Relaxed structures: P-4m2 HgCdTe2(112) [zincblende (110)] on P-3m1 HfS2(0001)

2 cells of HgCdTe2(112) on 10 of HfS2(0001), with [1-10] along [1-100]; the film is strained by −1.8% and −3.5% in the plane and +2.9% along its normal. The learned potential PET-MAD placed the film on the substrate, for up to three pairs of terminations. DFT then relaxed up to 6 Å on each side of the interface, with the rest of the substrate held and the rest of the film rigid, and the same atoms of each slab alone.

The strained slab of P-4m2 HgCdTe2(112) [zincblende (110)] alone (20 Cd, 20 Hg and 40 Te atoms), relaxed in r2SCAN+rVV10:
80
Lattice="0 6.287 0 -18.1491 0 0 0 0 35.84" pbc="T T F"
Te -15.206 0.539 6.947
Te -6.13 0.538 6.947
Te -10.673 0.487 6.995
Te -1.598 0.487 6.995
Hg -17.495 1.833 7.838
Cd -12.928 1.837 7.823
Hg -8.419 1.831 7.836
Cd -3.853 1.836 7.824
Cd -10.655 5.503 9.496
Cd -1.581 5.503 9.496
Hg -15.174 5.628 9.451
Hg -6.102 5.627 9.452
Te -17.434 3.888 9.665
Te -12.939 3.873 9.67
Te -8.361 3.886 9.663
Te -3.865 3.873 9.67
Te -10.634 0.638 11.968
Te -1.559 0.638 11.968
Te -15.202 0.661 11.968
Te -6.128 0.661 11.968
Cd -17.465 2.297 11.958
Hg -12.91 2.277 11.977
Cd -8.39 2.297 11.958
Hg -3.835 2.277 11.977
Te -17.453 3.782 14.347
Te -12.947 3.805 14.347
Te -8.378 3.782 14.347
Te -3.872 3.805 14.347
Cd -15.209 5.441 14.338
Cd -6.135 5.441 14.338
Hg -10.654 5.421 14.356
Hg -1.579 5.421 14.356
Te -15.197 0.638 16.727
Te -6.122 0.638 16.727
Te -10.691 0.661 16.726
Te -1.616 0.661 16.726
Hg -17.473 2.277 16.736
Cd -12.954 2.297 16.717
Hg -8.398 2.277 16.736
Cd -3.879 2.297 16.717
Te -17.51 3.805 19.105
Te -12.941 3.782 19.106
Te -8.435 3.805 19.105
Te -3.867 3.782 19.106
Hg -15.217 5.421 19.115
Cd -10.698 5.441 19.096
Hg -6.143 5.421 19.115
Cd -1.623 5.441 19.096
Te -10.685 0.638 21.485
Te -1.611 0.638 21.485
Te -15.254 0.661 21.485
Te -6.179 0.661 21.485
Cd -17.517 2.297 21.475
Hg -12.961 2.277 21.494
Cd -8.442 2.297 21.475
Hg -3.887 2.277 21.494
Te -17.504 3.782 23.864
Te -12.998 3.805 23.864
Te -8.43 3.782 23.864
Te -3.924 3.805 23.864
Cd -15.261 5.441 23.855
Hg -10.706 5.421 23.873
Cd -6.186 5.441 23.855
Hg -1.631 5.421 23.873
Te -15.269 0.726 26.175
Te -10.691 0.73 26.182
Te -6.195 0.726 26.175
Te -1.616 0.73 26.182
Cd -12.979 2.355 26.311
Cd -3.904 2.355 26.311
Hg -17.521 2.482 26.386
Hg -8.447 2.482 26.386
Hg -15.198 4.973 28.021
Cd -10.71 4.975 28.026
Hg -6.123 4.973 28.021
Cd -1.635 4.975 28.026
Te -12.953 3.587 28.846
Te -3.878 3.587 28.846
Te -17.501 3.664 28.906
Te -8.427 3.664 28.906
